Relaxed structures: Fm-3m Al(100) on Fm-3m NaF(100)

5 cells of Al(100) on 4 of NaF(100), with [031] along [011]; the film is strained by +2.2% and +2.2% in the plane and −2.1% along its normal. The learned potential PET-MAD placed the film on the substrate, for up to three pairs of terminations. DFT then relaxed up to 6 Å on each side of the interface, with the rest of the substrate held and the rest of the film rigid, and the same atoms of each slab alone.

The interface (Al30F32Na32), relaxed in r2SCAN+rVV10:
94
Lattice="6.4288 0 0 0 6.4288 0 0 0 43.2" pbc="T T F"
Na 1.608 1.605 7.098
Na 4.822 1.605 7.098
F 0.002 3.213 7.061
F 3.216 3.213 7.061
Na 1.608 4.819 7.098
Na 4.822 4.819 7.098
F 0.002 6.427 7.061
F 3.216 6.427 7.061
Na 0.006 0.003 9.372
Na 3.22 0.003 9.372
F 1.615 1.611 9.378
F 4.829 1.611 9.378
Na 0.006 3.217 9.372
Na 3.22 3.217 9.372
F 1.615 4.825 9.378
F 4.829 4.825 9.378
F 0 0 11.666
F 3.214 0 11.666
Na 1.607 1.607 11.666
Na 4.822 1.607 11.666
F 0 3.214 11.666
F 3.214 3.214 11.666
Na 1.607 4.822 11.666
Na 4.822 4.822 11.666
Na 0 0 13.939
Na 3.214 0 13.939
F 1.607 1.607 13.939
F 4.822 1.607 13.939
Na 0 3.214 13.939
Na 3.214 3.214 13.939
F 1.607 4.822 13.939
F 4.822 4.822 13.939
F 0 0 16.212
F 3.214 0 16.212
Na 1.607 1.607 16.212
Na 4.822 1.607 16.212
F 0 3.214 16.212
F 3.214 3.214 16.212
Na 1.607 4.822 16.212
Na 4.822 4.822 16.212
F 1.608 1.605 18.474
F 4.822 1.605 18.5
Na 3.216 3.214 18.504
Na 6.428 3.214 18.504
F 1.608 4.82 18.5
F 4.822 4.82 18.506
Na 0 6.426 18.504
Na 3.216 6.426 18.504
Na 1.609 1.605 20.707
F 0.031 0.025 20.809
F 3.188 0.026 20.809
Na 4.823 1.604 20.794
F 0.03 3.183 20.808
F 3.187 3.183 20.809
Na 1.609 4.819 20.794
Na 4.823 4.819 20.783
F 4.825 1.603 22.989
F 1.61 4.817 22.989
F 4.824 4.818 22.96
Na 3.261 3.275 23.188
Na 6.367 3.254 23.188
Na 3.282 6.38 23.187
Na 6.388 6.36 23.188
F 1.612 1.602 23.94
Al 1.614 1.601 25.825
Al 5.473 0.308 26.348
Al 4.185 2.894 26.348
Al 0.322 4.171 26.348
Al 2.908 5.46 26.348
Al 3.517 0.973 28.256
Al 6.141 2.23 28.256
Al 2.244 3.504 28.256
Al 4.829 4.815 28.303
Al 0.987 6.128 28.255
Al 5.457 0.323 30.226
Al 1.615 1.601 30.233
Al 4.202 2.88 30.227
Al 0.337 4.189 30.226
Al 2.894 5.443 30.226
Al 3.544 0.959 32.187
Al 6.116 2.244 32.187
Al 2.258 3.53 32.187
Al 4.83 4.816 32.187
Al 0.973 6.102 32.187
Al 5.472 0.315 34.164
Al 1.615 1.6 34.164
Al 4.186 2.886 34.164
Al 0.329 4.172 34.164
Al 2.9 5.458 34.164
Al 3.543 0.957 36.158
Al 6.114 2.242 36.158
Al 2.257 3.528 36.158
Al 4.829 4.814 36.158
Al 0.971 6.1 36.158

The strained slab of Fm-3m Al(100) alone (Al30), relaxed in r2SCAN+rVV10:
30
Lattice="6.4288 0 0 0 6.4288 0 0 0 23.04" pbc="T T F"
Al 5.474 0.31 6.56
Al 1.616 1.595 6.561
Al 4.188 2.882 6.558
Al 0.332 4.169 6.558
Al 2.902 5.453 6.559
Al 3.545 0.953 8.553
Al 6.118 2.239 8.553
Al 2.26 3.526 8.553
Al 4.831 4.81 8.552
Al 0.974 6.097 8.553
Al 5.476 0.312 10.525
Al 1.619 1.597 10.526
Al 4.19 2.883 10.525
Al 0.332 4.169 10.526
Al 2.904 5.455 10.525
Al 3.548 0.956 12.511
Al 6.119 2.242 12.511
Al 2.262 3.527 12.511
Al 4.833 4.813 12.511
Al 0.976 6.099 12.511
Al 5.475 0.312 14.488
Al 1.618 1.598 14.488
Al 4.19 2.884 14.488
Al 0.332 4.169 14.488
Al 2.904 5.455 14.488
Al 3.546 0.954 16.482
Al 6.118 2.24 16.482
Al 2.261 3.526 16.482
Al 4.832 4.811 16.482
Al 0.975 6.097 16.482
